Relaxed surfaces of Hg2GeTe4 (I-42m)

Miller indices refer to the conventional cell with roughly a = 6.4 Å, c = 11.9 Å. A slab's termination, or an adsorbate's site, needn't be the most stable one. Unless it was free, the lattice is the bulk crystal's, which may come from another functional.

A (101) slab (3 Ge, 6 Hg and 12 Te atoms), relaxed in r2SCAN+rVV10:
21
Lattice="6.4134 0 0 -3.2067 6.6165 0 0 0 29.5023" pbc="T T F"
Te 1.892 6.077 6.918
Te 1.587 1.905 8.181
Hg 0.272 4.399 8.36
Ge 6.382 0.057 9.028
Te -1.706 4.864 10.166
Hg 3.114 2.532 10.462
Te 4.76 0.324 11.056
Te 1.506 3.254 12.712
Hg -0.064 0.981 13.29
Te -1.666 5.373 13.98
Ge 3.111 3.508 14.751
Te 4.747 1.643 15.522
Hg -0.064 6.035 16.212
Te 1.506 3.763 16.79
Te 1.553 0.076 18.447
Hg 3.114 4.484 19.041
Te 4.707 2.153 19.337
Ge 3.176 0.342 20.474
Hg 0.272 2.617 21.142
Te 1.587 5.111 21.322
Te 1.892 0.939 22.584

A (001) slab (3 Ge, 6 Hg and 12 Te atoms), relaxed in r2SCAN+rVV10:
21
Lattice="6.4134 0 0 0 6.4134 0 0 0 31.6223" pbc="T T F"
Hg 0 3.207 8.317
Te 1.722 1.221 8.483
Te 4.691 5.193 8.483
Ge 0 0 9.987
Te 4.815 1.657 11.218
Te 1.599 4.756 11.218
Hg 3.207 0 12.864
Hg 0 3.207 12.949
Te 1.591 1.568 14.594
Te 4.822 4.846 14.594
Ge 3.207 3.207 15.811
Te 4.822 1.568 17.028
Te 1.591 4.846 17.028
Hg 0 3.207 18.673
Hg 3.207 0 18.759
Te 1.599 1.657 20.405
Te 4.815 4.756 20.405
Ge 0 0 21.635
Te 4.691 1.221 23.139
Te 1.722 5.193 23.139
Hg 0 3.207 23.305

A (102) slab (5 Ge, 10 Hg and 20 Te atoms), relaxed in r2SCAN+rVV10 with the first 14 atoms held:
35
Lattice="6.4134 0 0 0 17.2773 0 0 0 25.3896" pbc="T T F"
Te 4.836 3.516 11.427
Te 4.784 12.116 11.462
Ge 3.207 1.497 11.621
Hg 3.207 5.816 11.621
Hg 3.207 14.455 11.621
Te 4.784 8.154 11.78
Te 4.836 16.754 11.815
Te 1.577 1.097 13.61
Te 1.629 9.774 13.575
Hg 0 3.435 13.769
Ge 0 7.755 13.769
Hg 0 12.074 13.769
Te 1.577 14.412 13.928
Te 1.629 5.735 13.963
Te 5.05 12.447 7.24
Te 4.127 7.588 7.658
Hg 3.592 10.31 8.078
Te 2.144 6.114 8.956
Te 1.63 14.46 9.206
Te 1.956 1.799 9.407
Ge 6.377 12.464 9.414
Hg 0.02 7.912 9.493
Te 1.454 10.373 9.833
Hg 0.432 16.882 9.94
Hg 3.608 9.629 15.446
Te 4.737 16.047 15.521
Te 4.62 3.505 16.036
Te 5.215 7.508 16.013
Ge 3.181 13.983 15.953
Hg 3.267 1.061 16.079
Te 4.875 12.023 16.171
Ge 0.705 3.417 16.825
Hg 0.326 15.929 17.384
Te 1.297 1.189 18.116
Te 1.913 13.857 18.151
